Relaxed structures from a DFT study of the hcp Ru(0001) / 14.3 O atoms per nm² / CsCl-type RuAl(110) junction

They can include metastable forms and reference structures, such as a clean host or a free molecule. Learned potentials proposed many of the starting structures, and made any amorphous part.

The stack (Al43O14Ru119), relaxed in r2SCAN under constraints:
176
Lattice="7.231 0 0 2.4955 13.5281 0 0 0 35" pbc="T T F"
Ru 4.129 0.6 6.5
Ru 6.705 1.501 6.5
Ru 2.051 2.403 6.5
Ru 4.628 3.305 6.5
Ru 7.204 4.207 6.5
Ru 2.55 5.109 6.5
Ru 5.127 6.011 6.5
Ru 7.704 6.913 6.5
Ru 3.049 7.815 6.5
Ru 5.626 8.716 6.5
Ru 8.203 9.618 6.5
Ru 3.548 10.52 6.5
Ru 6.125 11.422 6.5
Ru 8.702 12.324 6.5
Ru 4.048 13.226 6.5
Ru 7.23 0.002 8.614
Ru 2.576 0.903 8.614
Ru 5.153 1.805 8.614
Ru 7.73 2.707 8.614
Ru 3.075 3.609 8.614
Ru 5.652 4.511 8.614
Ru 8.229 5.413 8.614
Ru 3.574 6.315 8.614
Ru 6.151 7.217 8.614
Ru 8.728 8.118 8.614
Ru 4.073 9.02 8.614
Ru 6.65 9.922 8.614
Ru 9.227 10.824 8.614
Ru 4.573 11.726 8.614
Ru 7.149 12.628 8.614
Ru 4.131 0.602 10.742
Ru 6.712 1.498 10.746
Ru 2.052 2.397 10.748
Ru 4.626 3.296 10.732
Ru 7.204 4.194 10.726
Ru 2.548 5.095 10.713
Ru 5.12 6.006 10.708
Ru 7.703 6.909 10.696
Ru 3.046 7.818 10.71
Ru 5.622 8.72 10.714
Ru 8.208 9.631 10.726
Ru 3.555 10.531 10.731
Ru 6.13 11.434 10.742
Ru 8.708 12.334 10.743
Ru 4.052 13.237 10.747
Ru 5.632 4.507 12.83
Ru 8.216 5.42 12.829
Ru 3.562 6.324 12.823
Ru 6.154 7.198 12.792
Ru 8.718 8.104 12.811
Ru 4.048 9.013 12.832
Ru 6.65 9.92 12.846
Ru 2.59 0.899 12.91
Ru 5.154 1.809 12.892
Ru 0.516 2.699 12.912
Ru 3.081 3.601 12.868
Ru 2.012 10.839 12.851
Ru 4.577 11.733 12.875
Ru 7.18 12.638 12.882
Ru 2.516 13.521 12.897
Ru 4.166 0.594 14.941
Ru 6.689 1.461 14.929
Ru 2.514 5.157 14.895
Ru 5.105 6.021 14.918
Ru 7.695 6.92 14.925
Ru 5.572 8.653 14.864
Ru 8.265 9.577 14.862
Ru 3.568 10.472 14.889
Ru 6.153 11.449 14.857
Ru 8.738 12.285 14.926
Ru 4.076 13.195 14.937
Ru 2.101 2.405 14.996
Ru 4.656 3.301 14.952
Ru 7.16 4.25 14.95
Ru 2.991 7.856 14.952
Al 6.66 9.717 16.816
Al 7.575 2.911 17.022
Ru 3.1 3.876 17
Ru 3.51 6.343 17.014
Ru 6.106 7.131 16.995
O 3.683 10.387 17.027
O 6.267 11.461 16.961
O 4.249 0.521 17.143
O 6.756 1.324 17.136
Ru 5.502 4.619 17.077
Ru 8.218 5.507 17.093
Ru 8.546 8.164 17.147
O 8.839 12.155 17.116
O 4.143 13.043 17.118
O 1.999 2.167 17.298
Al 4.244 8.743 17.619
Al 2.135 10.601 18.004
Al 2.697 0.614 18.065
Al 4.752 11.482 18.074
Al 7.329 12.457 18.104
Al 5.286 1.626 18.177
Al 2.646 13.344 18.174
O 5.544 9.787 18.565
O 5.83 0.143 19.142
Ru 7.03 4.251 19.113
O 3.23 11.714 19.088
O 5.786 12.654 19.112
O 3.566 1.775 19.246
Ru 2.392 5.234 19.237
Ru 4.889 6.262 19.206
O 7.928 10.959 19.154
O 1.223 0.89 19.276
Al 1.857 2.679 19.289
Ru 7.429 6.733 19.261
Ru 2.655 7.8 19.292
Al 7.152 9.274 19.33
Ru 4.518 3.646 19.376
Al 5.889 12.758 21.047
Al 8.29 11.05 21.121
Al 1.078 0.874 21.201
Al 5.961 2.643 21.329
Ru 5.939 5.168 21.321
Ru 8.372 8.494 21.349
Ru 3.492 11.82 21.336
Ru 5.851 0.048 21.395
Ru 3.569 1.794 21.361
Ru 1.069 3.472 21.43
Ru 3.587 6.819 21.404
Al 5.974 7.681 21.384
Al 3.505 9.331 21.357
Al 3.462 4.325 21.532
Al 1.156 5.967 21.481
Ru 5.877 10.229 21.474
Ru 2.269 0.03 23.39
Ru 7.107 1.709 23.435
Ru 2.298 10.222 23.45
Ru 7.151 11.904 23.394
Al 4.67 0.903 23.522
Al 2.299 2.566 23.518
Ru 4.725 3.424 23.5
Al 7.112 4.275 23.549
Ru 2.305 5.139 23.549
Ru 7.124 6.819 23.499
Al 2.305 7.683 23.545
Ru 4.715 8.498 23.489
Al 7.139 9.356 23.534
Al 2.349 12.727 23.5
Al 4.737 5.957 23.555
Al 4.713 11.047 23.55
Ru 5.881 0.052 25.614
Al 1.066 0.898 25.614
Ru 3.482 1.743 25.614
Al 5.897 2.589 25.614
Ru 1.082 3.434 25.614
Al 3.498 4.28 25.614
Ru 5.913 5.125 25.614
Al 8.329 5.971 25.614
Ru 3.514 6.816 25.614
Al 5.929 7.662 25.614
Ru 8.345 8.507 25.614
Al 3.53 9.353 25.614
Ru 5.945 10.198 25.614
Al 8.361 11.044 25.614
Ru 3.545 11.889 25.614
Al 5.961 12.735 25.614
Ru 2.266 0.052 27.746
Al 4.681 0.898 27.746
Ru 7.097 1.743 27.746
Al 2.282 2.589 27.746
Ru 4.697 3.434 27.746
Al 7.113 4.28 27.746
Ru 2.298 5.125 27.746
Al 4.713 5.971 27.746
Ru 7.129 6.816 27.746
Al 2.314 7.662 27.746
Ru 4.729 8.507 27.746
Al 7.145 9.353 27.746
Ru 2.33 10.198 27.746
Al 4.745 11.044 27.746
Ru 7.161 11.889 27.746
Al 9.577 12.735 27.746

The stack (Al43O14Ru119), relaxed in r2SCAN under constraints:
176
Lattice="7.231 0 0 2.4955 13.5281 0 0 0 35" pbc="T T F"
Ru 4.129 0.6 6.5
Ru 6.705 1.501 6.5
Ru 2.051 2.403 6.5
Ru 4.628 3.305 6.5
Ru 7.204 4.207 6.5
Ru 2.55 5.109 6.5
Ru 5.127 6.011 6.5
Ru 7.704 6.913 6.5
Ru 3.049 7.815 6.5
Ru 5.626 8.716 6.5
Ru 8.203 9.618 6.5
Ru 3.548 10.52 6.5
Ru 6.125 11.422 6.5
Ru 8.702 12.324 6.5
Ru 4.048 13.226 6.5
Ru 7.23 0.002 8.614
Ru 2.576 0.903 8.614
Ru 5.153 1.805 8.614
Ru 7.73 2.707 8.614
Ru 3.075 3.609 8.614
Ru 5.652 4.511 8.614
Ru 8.229 5.413 8.614
Ru 3.574 6.315 8.614
Ru 6.151 7.217 8.614
Ru 8.728 8.118 8.614
Ru 4.073 9.02 8.614
Ru 6.65 9.922 8.614
Ru 9.227 10.824 8.614
Ru 4.573 11.726 8.614
Ru 7.149 12.628 8.614
Ru 4.13 0.602 10.745
Ru 6.711 1.499 10.748
Ru 4.625 3.295 10.734
Ru 7.203 4.193 10.727
Ru 2.546 5.092 10.713
Ru 5.118 6.003 10.707
Ru 7.702 6.906 10.692
Ru 3.048 7.815 10.707
Ru 5.622 8.72 10.71
Ru 8.209 9.632 10.725
Ru 3.558 10.535 10.727
Ru 6.13 11.439 10.742
Ru 8.706 12.337 10.74
Ru 4.052 13.236 10.749
Ru 2.052 2.397 10.752
Ru 5.63 4.507 12.834
Ru 8.213 5.421 12.833
Ru 3.561 6.321 12.821
Ru 6.153 7.194 12.788
Ru 8.72 8.093 12.795
Ru 4.037 9.02 12.819
Ru 6.651 9.929 12.839
Ru 2.026 10.849 12.846
Ru 2.589 0.897 12.917
Ru 5.151 1.81 12.897
Ru 0.514 2.699 12.918
Ru 3.08 3.602 12.873
Ru 4.578 11.731 12.884
Ru 7.18 12.636 12.89
Ru 2.517 13.521 12.902
Ru 5.559 8.64 14.819
Ru 8.305 9.571 14.826
Ru 4.165 0.587 14.947
Ru 6.684 1.459 14.932
Ru 2.509 5.163 14.897
Ru 5.106 6.035 14.928
Ru 7.684 6.925 14.929
Ru 2.99 7.851 14.94
Ru 3.581 10.46 14.912
Ru 6.143 11.454 14.875
Ru 8.74 12.279 14.931
Ru 4.077 13.185 14.947
Ru 2.097 2.403 15.003
Ru 4.653 3.303 14.96
Ru 7.155 4.255 14.955
Al 6.743 9.691 16.675
Al 7.564 2.906 17.022
Ru 3.085 3.894 17.004
Ru 3.497 6.371 17.01
Ru 6.081 7.202 17.015
O 6.249 11.36 17.042
O 4.241 0.487 17.142
O 6.746 1.315 17.134
Ru 5.495 4.641 17.074
Ru 8.197 5.515 17.095
Ru 8.569 8.157 17.147
O 3.741 10.313 17.113
O 8.836 12.13 17.12
O 4.141 13.015 17.131
O 1.996 2.16 17.277
Al 4.354 8.761 17.905
Al 2.153 10.588 18.019
Al 2.687 0.606 18.059
Al 7.321 12.428 18.12
Al 5.272 1.609 18.173
Al 4.751 11.467 18.16
Al 2.637 13.335 18.175
O 5.431 9.893 18.993
O 5.818 0.133 19.141
Ru 7.012 4.242 19.107
O 3.203 11.735 19.116
O 5.782 12.675 19.132
O 3.553 1.774 19.234
Ru 2.368 5.231 19.235
Ru 4.853 6.268 19.212
O 7.936 10.947 19.164
O 1.209 0.896 19.267
Al 1.847 2.678 19.283
Ru 7.389 6.721 19.266
Ru 2.602 7.786 19.318
Al 7.15 9.268 19.276
Ru 4.506 3.638 19.362
Al 8.23 11.033 21.117
Al 5.851 12.742 21.059
Al 1.051 0.886 21.19
Al 5.936 2.635 21.318
Ru 5.909 5.156 21.315
Ru 8.329 8.482 21.34
Ru 5.82 0.041 21.391
Ru 3.545 1.788 21.355
Ru 1.042 3.467 21.421
Ru 3.557 6.813 21.415
Al 5.943 7.662 21.386
Al 3.451 9.333 21.355
Ru 5.807 10.198 21.387
Ru 3.419 11.844 21.355
Al 3.434 4.317 21.517
Al 1.123 5.957 21.479
Ru 2.226 0.024 23.375
Ru 7.072 1.708 23.427
Ru 2.255 10.223 23.436
Ru 7.105 11.897 23.373
Al 4.633 0.896 23.517
Al 2.264 2.562 23.509
Ru 4.69 3.417 23.489
Al 7.079 4.271 23.54
Ru 2.273 5.134 23.539
Ru 7.09 6.815 23.494
Al 2.266 7.682 23.541
Ru 4.677 8.496 23.478
Al 7.089 9.36 23.504
Al 4.686 11.037 23.513
Al 9.534 12.729 23.511
Al 4.705 5.95 23.55
Ru 5.842 0.046 25.604
Al 1.027 0.892 25.604
Ru 3.443 1.737 25.604
Al 5.858 2.583 25.604
Ru 1.043 3.428 25.604
Al 3.459 4.274 25.604
Ru 5.874 5.119 25.604
Al 8.29 5.965 25.604
Ru 3.475 6.81 25.604
Al 5.89 7.656 25.604
Ru 8.306 8.501 25.604
Al 3.491 9.347 25.604
Ru 5.906 10.192 25.604
Al 8.322 11.038 25.604
Ru 3.507 11.883 25.604
Al 5.922 12.729 25.604
Ru 2.227 0.046 27.735
Al 4.643 0.892 27.735
Ru 7.058 1.737 27.735
Al 2.243 2.583 27.735
Ru 4.659 3.428 27.735
Al 7.074 4.274 27.735
Ru 2.259 5.119 27.735
Al 4.675 5.965 27.735
Ru 7.09 6.81 27.735
Al 2.275 7.656 27.735
Ru 4.691 8.501 27.735
Al 7.106 9.347 27.735
Ru 2.291 10.192 27.735
Al 4.707 11.038 27.735
Ru 7.122 11.883 27.735
Al 9.538 12.729 27.735

The stack (Al43O14Ru119), relaxed in r2SCAN under constraints:
176
Lattice="7.231 0 0 2.4955 13.5281 0 0 0 35" pbc="T T F"
Ru 4.129 0.6 6.5
Ru 6.705 1.501 6.5
Ru 2.051 2.403 6.5
Ru 4.628 3.305 6.5
Ru 7.204 4.207 6.5
Ru 2.55 5.109 6.5
Ru 5.127 6.011 6.5
Ru 7.704 6.913 6.5
Ru 3.049 7.815 6.5
Ru 5.626 8.716 6.5
Ru 8.203 9.618 6.5
Ru 3.548 10.52 6.5
Ru 6.125 11.422 6.5
Ru 8.702 12.324 6.5
Ru 4.048 13.226 6.5
Ru 7.23 0.002 8.614
Ru 2.576 0.903 8.614
Ru 5.153 1.805 8.614
Ru 7.73 2.707 8.614
Ru 3.075 3.609 8.614
Ru 5.652 4.511 8.614
Ru 8.229 5.413 8.614
Ru 3.574 6.315 8.614
Ru 6.151 7.217 8.614
Ru 8.728 8.118 8.614
Ru 4.073 9.02 8.614
Ru 6.65 9.922 8.614
Ru 9.227 10.824 8.614
Ru 4.573 11.726 8.614
Ru 7.149 12.628 8.614
Ru 4.131 0.6 10.741
Ru 6.712 1.495 10.744
Ru 2.052 2.396 10.742
Ru 4.627 3.297 10.733
Ru 7.204 4.195 10.721
Ru 2.548 5.099 10.713
Ru 5.121 6.009 10.708
Ru 7.704 6.911 10.697
Ru 3.047 7.818 10.713
Ru 5.623 8.721 10.717
Ru 8.208 9.63 10.727
Ru 3.555 10.53 10.733
Ru 6.129 11.431 10.744
Ru 8.708 12.331 10.74
Ru 4.049 13.233 10.747
Ru 5.642 4.514 12.822
Ru 8.218 5.42 12.826
Ru 3.567 6.323 12.826
Ru 6.156 7.2 12.796
Ru 8.719 8.105 12.818
Ru 4.05 9.014 12.837
Ru 2.58 0.897 12.898
Ru 5.156 1.803 12.892
Ru 0.514 2.705 12.9
Ru 3.075 3.601 12.859
Ru 6.65 9.92 12.852
Ru 2.011 10.84 12.854
Ru 4.578 11.735 12.88
Ru 7.181 12.628 12.878
Ru 2.516 13.513 12.897
Ru 4.137 0.568 14.922
Ru 6.722 1.457 14.919
Ru 4.648 3.302 14.949
Ru 7.175 4.25 14.947
Ru 2.521 5.15 14.9
Ru 5.115 6.019 14.922
Ru 7.695 6.921 14.931
Ru 5.574 8.657 14.873
Ru 8.264 9.58 14.871
Ru 3.567 10.477 14.891
Ru 6.152 11.453 14.868
Ru 8.733 12.285 14.936
Ru 2.099 2.422 14.966
Ru 2.995 7.857 14.957
Ru 4.069 13.203 14.952
Al 6.659 9.744 16.831
Al 7.619 2.932 17.035
Ru 3.085 3.862 17.01
Ru 3.52 6.338 17.015
Ru 6.114 7.145 17.002
O 3.664 10.403 17.019
O 6.262 11.486 16.976
O 4.193 0.502 17.144
O 6.741 1.35 17.132
Ru 5.541 4.634 17.084
Ru 8.221 5.506 17.105
Ru 8.551 8.163 17.148
O 8.82 12.18 17.128
Al 5.08 2.035 17.232
O 4.112 13.069 17.164
O 1.982 2.166 17.397
Al 4.223 8.752 17.586
Al 2.123 10.628 18.007
Al 2.687 0.61 18.15
Al 4.734 11.496 18.07
Al 7.331 12.507 18.157
Al 2.586 13.389 18.227
O 5.533 9.773 18.536
Ru 7.028 4.261 19.143
O 3.232 11.673 19.114
O 5.768 12.643 19.141
Ru 2.42 5.209 19.245
Ru 4.903 6.234 19.205
O 7.909 10.907 19.154
O 1.185 0.874 19.335
O 3.478 1.792 19.336
Al 1.812 2.66 19.313
Ru 4.527 3.552 19.346
Ru 7.44 6.727 19.266
Ru 2.668 7.775 19.285
Al 7.119 9.247 19.334
O 8.347 13.52 19.262
Al 8.288 11.023 21.099
Al 5.883 12.737 21.058
Al 1.065 0.853 21.231
Ru 5.94 5.149 21.335
Ru 3.487 11.788 21.346
Ru 5.844 0.022 21.359
Ru 3.577 1.772 21.391
Al 5.963 2.623 21.359
Ru 1.066 3.463 21.447
Ru 3.593 6.793 21.405
Al 5.977 7.663 21.391
Ru 8.378 8.475 21.351
Al 3.512 9.301 21.353
Al 3.476 4.301 21.518
Al 1.164 5.952 21.484
Ru 5.879 10.209 21.482
Ru 2.276 0.013 23.387
Ru 7.112 1.691 23.442
Ru 2.305 10.207 23.449
Ru 7.164 11.888 23.39
Al 4.685 0.883 23.546
Al 2.303 2.553 23.53
Ru 4.728 3.412 23.506
Ru 7.129 6.801 23.503
Al 2.311 7.666 23.548
Ru 4.72 8.483 23.495
Al 7.146 9.339 23.539
Al 2.35 12.715 23.5
Al 7.117 4.259 23.561
Ru 2.315 5.122 23.55
Al 4.74 5.945 23.562
Al 4.722 11.031 23.562
Ru 5.887 0.035 25.62
Al 1.071 0.881 25.62
Ru 3.487 1.726 25.62
Al 5.903 2.572 25.62
Ru 1.087 3.417 25.62
Al 3.503 4.263 25.62
Ru 5.918 5.108 25.62
Al 1.103 5.954 25.62
Ru 3.519 6.799 25.62
Al 5.934 7.645 25.62
Ru 8.35 8.49 25.62
Al 3.535 9.336 25.62
Ru 5.95 10.181 25.62
Al 8.366 11.027 25.62
Ru 3.551 11.872 25.62
Al 5.966 12.718 25.62
Ru 2.271 0.035 27.751
Al 4.687 0.881 27.751
Ru 7.102 1.726 27.751
Al 2.287 2.572 27.751
Ru 4.703 3.417 27.751
Al 7.118 4.263 27.751
Ru 2.303 5.108 27.751
Al 4.719 5.954 27.751
Ru 7.134 6.799 27.751
Al 2.319 7.645 27.751
Ru 4.735 8.49 27.751
Al 7.15 9.336 27.751
Ru 2.335 10.181 27.751
Al 4.751 11.027 27.751
Ru 7.166 11.872 27.751
Al 2.351 12.718 27.751

The stack (Al42O14Ru118), relaxed in r2SCAN under constraints:
174
Lattice="7.231 0 0 2.4955 13.5281 0 0 0 35" pbc="T T F"
Ru 4.129 0.6 6.5
Ru 6.705 1.501 6.5
Ru 2.051 2.403 6.5
Ru 4.628 3.305 6.5
Ru 7.204 4.207 6.5
Ru 2.55 5.109 6.5
Ru 5.127 6.011 6.5
Ru 7.704 6.913 6.5
Ru 3.049 7.815 6.5
Ru 5.626 8.716 6.5
Ru 8.203 9.618 6.5
Ru 3.548 10.52 6.5
Ru 6.125 11.422 6.5
Ru 8.702 12.324 6.5
Ru 4.048 13.226 6.5
Ru 7.23 0.002 8.614
Ru 2.576 0.903 8.614
Ru 5.153 1.805 8.614
Ru 7.73 2.707 8.614
Ru 3.075 3.609 8.614
Ru 5.652 4.511 8.614
Ru 8.229 5.413 8.614
Ru 3.574 6.315 8.614
Ru 6.151 7.217 8.614
Ru 8.728 8.118 8.614
Ru 4.073 9.02 8.614
Ru 6.65 9.922 8.614
Ru 9.227 10.824 8.614
Ru 4.573 11.726 8.614
Ru 7.149 12.628 8.614
Ru 6.709 1.494 10.744
Ru 2.054 2.393 10.741
Ru 4.63 3.295 10.736
Ru 7.202 4.196 10.726
Ru 2.547 5.098 10.715
Ru 5.123 6.004 10.714
Ru 7.698 6.913 10.707
Ru 3.046 7.824 10.707
Ru 5.627 8.725 10.713
Ru 8.205 9.63 10.725
Ru 3.555 10.534 10.735
Ru 6.129 11.436 10.745
Ru 4.13 0.596 10.751
Ru 8.705 12.333 10.753
Ru 4.052 13.226 10.755
Ru 5.649 4.508 12.838
Ru 8.209 5.409 12.815
Ru 3.555 6.315 12.8
Ru 6.136 7.217 12.82
Ru 8.707 8.129 12.824
Ru 4.07 9.02 12.839
Ru 6.662 9.928 12.834
Ru 2.592 0.892 12.9
Ru 5.167 1.794 12.883
Ru 0.498 2.704 12.873
Ru 3.077 3.603 12.863
Ru 2.007 10.824 12.865
Ru 4.594 11.729 12.892
Ru 7.162 12.623 12.906
Ru 2.511 13.526 12.912
Ru 4.161 0.606 14.93
Ru 6.72 1.533 14.936
Ru 2.06 2.392 14.911
Ru 4.66 3.332 14.925
Ru 7.184 4.205 14.948
Ru 2.503 5.118 14.919
Ru 5.067 6.022 14.9
Ru 7.677 6.913 14.912
Ru 3.022 7.819 14.882
Ru 5.642 8.717 14.879
Ru 8.212 9.61 14.915
Ru 3.573 10.494 14.888
Ru 6.166 11.359 14.922
Ru 8.731 12.278 14.923
Ru 4.086 13.207 14.933
Ru 8.14 5.467 17.011
Ru 3.526 6.369 17.015
Ru 6.106 7.244 16.959
Ru 8.604 8.153 17.017
O 3.697 10.487 17.042
O 4.231 0.5 17.072
O 6.793 1.455 17.12
O 2.162 2.303 17.092
Al 3.129 3.83 17.063
Ru 5.597 4.664 17.053
Al 4.062 8.744 17.113
O 6.263 11.233 17.057
O 8.827 12.198 17.062
O 4.173 13.115 17.07
Al 0.649 2.619 18.04
Al 2.132 10.634 17.993
Al 2.635 13.398 18.042
Al 2.688 0.774 18.091
Al 5.243 1.626 18.05
Al 6.758 9.67 18.054
Al 4.747 11.566 18.089
Al 7.275 12.446 18.052
O 1.126 1.103 19.042
O 7.865 10.897 18.983
O 5.749 12.776 19.049
O 5.824 0.15 19.072
Ru 2.385 5.317 19.141
Ru 4.929 6.207 19.133
Ru 7.565 7.068 19.074
O 5.339 10.109 19.122
O 3.178 11.847 19.061
O 3.731 1.789 19.216
Ru 4.605 3.707 19.189
Ru 7.015 4.547 19.243
Ru 2.759 7.869 19.228
Al 5.784 10.205 20.917
Al 3.334 11.928 20.939
Al 5.805 0.12 20.982
Al 3.505 1.819 21.058
Ru 5.998 2.719 21.142
Ru 5.934 7.7 21.131
Ru 3.392 9.331 21.105
Ru 1.032 0.989 21.229
Al 1.131 3.544 21.164
Al 8.252 8.587 21.222
Ru 8.191 11.082 21.205
Ru 3.489 4.373 21.291
Ru 1.148 6.07 21.272
Ru 5.82 12.763 21.263
Al 5.912 5.226 21.381
Al 3.576 6.846 21.382
Ru 4.655 0.953 23.215
Ru 4.727 11.17 23.161
Ru 9.549 12.812 23.223
Ru 2.286 2.674 23.278
Ru 7.133 4.365 23.335
Ru 2.271 7.763 23.316
Al 4.7 8.614 23.329
Ru 7.08 9.485 23.286
Al 2.301 10.292 23.323
Al 2.219 0.166 23.377
Al 7.074 1.815 23.365
Al 4.724 3.475 23.363
Al 2.288 5.218 23.424
Ru 4.711 6.048 23.384
Al 7.091 6.943 23.369
Al 7.154 11.987 23.361
Al 5.862 0.14 25.437
Ru 1.047 0.986 25.437
Al 3.462 1.831 25.437
Ru 5.878 2.677 25.437
Al 1.063 3.522 25.437
Ru 3.478 4.368 25.437
Al 5.894 5.213 25.437
Ru 8.309 6.059 25.437
Al 3.494 6.904 25.437
Ru 5.91 7.75 25.437
Al 8.325 8.595 25.437
Ru 3.51 9.441 25.437
Al 5.926 10.286 25.437
Ru 8.341 11.132 25.437
Al 3.526 11.977 25.437
Ru 5.942 12.823 25.437
Al 2.246 0.14 27.568
Ru 4.662 0.986 27.568
Al 7.078 1.831 27.568
Ru 2.262 2.677 27.568
Al 4.678 3.522 27.568
Ru 7.094 4.368 27.568
Al 2.278 5.213 27.568
Ru 4.694 6.059 27.568
Al 7.11 6.904 27.568
Ru 2.294 7.75 27.568
Al 4.71 8.595 27.568
Ru 7.126 9.441 27.568
Al 2.31 10.286 27.568
Ru 4.726 11.132 27.568
Al 7.142 11.977 27.568
Ru 9.557 12.823 27.568

The stack (Al43O14Ru119), relaxed in r2SCAN under constraints:
176
Lattice="7.231 0 0 2.4955 13.5281 0 0 0 35" pbc="T T F"
Ru 4.129 0.6 6.5
Ru 6.705 1.501 6.5
Ru 2.051 2.403 6.5
Ru 4.628 3.305 6.5
Ru 7.204 4.207 6.5
Ru 2.55 5.109 6.5
Ru 5.127 6.011 6.5
Ru 7.704 6.913 6.5
Ru 3.049 7.815 6.5
Ru 5.626 8.716 6.5
Ru 8.203 9.618 6.5
Ru 3.548 10.52 6.5
Ru 6.125 11.422 6.5
Ru 8.702 12.324 6.5
Ru 4.048 13.226 6.5
Ru 7.23 0.002 8.614
Ru 2.576 0.903 8.614
Ru 5.153 1.805 8.614
Ru 7.73 2.707 8.614
Ru 3.075 3.609 8.614
Ru 5.652 4.511 8.614
Ru 8.229 5.413 8.614
Ru 3.574 6.315 8.614
Ru 6.151 7.217 8.614
Ru 8.728 8.118 8.614
Ru 4.073 9.02 8.614
Ru 6.65 9.922 8.614
Ru 9.227 10.824 8.614
Ru 4.573 11.726 8.614
Ru 7.149 12.628 8.614
Ru 4.131 0.598 10.739
Ru 6.71 1.492 10.738
Ru 2.048 2.398 10.736
Ru 4.633 3.301 10.723
Ru 7.201 4.204 10.72
Ru 2.544 5.11 10.716
Ru 5.119 6.01 10.713
Ru 7.703 6.914 10.704
Ru 3.045 7.822 10.721
Ru 5.62 8.72 10.723
Ru 8.205 9.628 10.733
Ru 3.551 10.525 10.735
Ru 6.127 11.427 10.735
Ru 8.706 12.327 10.743
Ru 4.041 13.23 10.746
Ru 3.092 3.618 12.818
Ru 5.631 4.513 12.835
Ru 8.209 5.423 12.829
Ru 3.563 6.329 12.839
Ru 6.154 7.197 12.809
Ru 8.715 8.106 12.833
Ru 7.227 0.001 12.895
Ru 2.584 0.89 12.885
Ru 5.162 1.823 12.872
Ru 7.714 2.704 12.874
Ru 4.045 9.012 12.851
Ru 6.645 9.919 12.86
Ru 2.008 10.839 12.867
Ru 4.578 11.72 12.867
Ru 7.178 12.615 12.872
Ru 4.238 0.59 14.905
Ru 2.096 2.511 14.874
Ru 2.521 5.131 14.908
Ru 5.1 6.013 14.941
Ru 7.691 6.916 14.944
Ru 5.571 8.653 14.89
Ru 8.255 9.581 14.888
Ru 3.569 10.483 14.906
Ru 6.14 11.452 14.874
Ru 4.006 13.147 14.917
Ru 6.698 1.474 14.951
Ru 4.625 3.306 14.954
Ru 7.159 4.235 14.961
Ru 2.989 7.859 14.979
Ru 8.723 12.3 14.955
Al 2.616 0.906 16.816
Al 6.634 9.745 16.855
Ru 3.061 3.847 17.03
Ru 3.499 6.322 17.044
Ru 6.101 7.114 17.016
O 6.237 11.494 16.989
Al 7.55 2.922 17.065
Ru 5.485 4.597 17.113
Ru 8.205 5.5 17.135
O 3.671 10.435 17.051
O 4.272 0.514 17.195
Ru 8.538 8.16 17.166
O 8.803 12.191 17.186
O 4.093 13.069 17.194
O 6.732 1.355 17.286
Al 4.199 8.761 17.569
O 1.895 2.255 17.687
Al 2.122 10.644 18.014
Al 4.747 11.548 18.148
Al 7.269 12.464 18.199
Al 5.228 1.567 18.324
Al 2.664 13.374 18.342
O 5.541 9.733 18.518
Ru 7.003 4.293 19.191
Ru 4.891 6.261 19.239
O 7.938 10.896 19.195
O 3.21 11.69 19.151
O 5.789 0.093 19.259
Ru 2.387 5.203 19.282
Ru 7.436 6.741 19.294
Ru 2.659 7.772 19.31
O 5.821 12.445 19.292
O 3.696 1.762 19.402
Al 7.105 9.251 19.369
Al 1.964 2.377 19.459
Ru 4.516 3.662 19.475
O 1.066 0.829 19.594
Al 8.294 11.003 21.122
Al 5.82 12.771 21.062
Al 1.007 0.859 21.4
Al 5.974 2.664 21.438
Ru 1.084 3.496 21.444
Ru 5.933 5.188 21.387
Ru 3.582 6.826 21.444
Al 5.965 7.699 21.447
Ru 8.372 8.486 21.397
Al 3.5 9.321 21.43
Ru 3.457 11.795 21.422
Ru 3.601 1.798 21.47
Al 1.155 5.975 21.534
Ru 5.868 10.241 21.544
Ru 8.276 13.521 21.526
Al 3.46 4.342 21.615
Ru 7.165 11.929 23.412
Ru 2.282 0.04 23.463
Ru 7.093 1.729 23.525
Ru 2.285 10.233 23.522
Al 4.666 0.934 23.639
Al 2.274 2.589 23.59
Ru 4.718 3.452 23.582
Al 7.116 4.286 23.607
Ru 2.297 5.159 23.621
Al 4.727 5.981 23.623
Ru 7.119 6.829 23.564
Al 2.301 7.698 23.608
Ru 4.712 8.515 23.56
Al 7.134 9.364 23.598
Al 4.706 11.056 23.627
Al 2.368 12.74 23.596
Ru 5.873 0.068 25.689
Al 1.057 0.913 25.689
Ru 3.473 1.759 25.689
Al 5.889 2.604 25.689
Ru 1.073 3.45 25.689
Al 3.489 4.295 25.689
Ru 5.905 5.141 25.689
Al 8.32 5.986 25.689
Ru 3.505 6.832 25.689
Al 5.921 7.677 25.689
Ru 8.336 8.523 25.689
Al 3.521 9.368 25.689
Ru 5.937 10.214 25.689
Al 8.352 11.059 25.689
Ru 3.537 11.905 25.689
Al 5.952 12.75 25.689
Ru 2.257 0.068 27.821
Al 4.673 0.913 27.821
Ru 7.088 1.759 27.821
Al 2.273 2.604 27.821
Ru 4.689 3.45 27.821
Al 7.104 4.295 27.821
Ru 2.289 5.141 27.821
Al 4.705 5.986 27.821
Ru 7.12 6.832 27.821
Al 2.305 7.677 27.821
Ru 4.721 8.523 27.821
Al 7.136 9.368 27.821
Ru 2.321 10.214 27.821
Al 4.737 11.059 27.821
Ru 7.152 11.905 27.821
Al 9.568 12.75 27.821
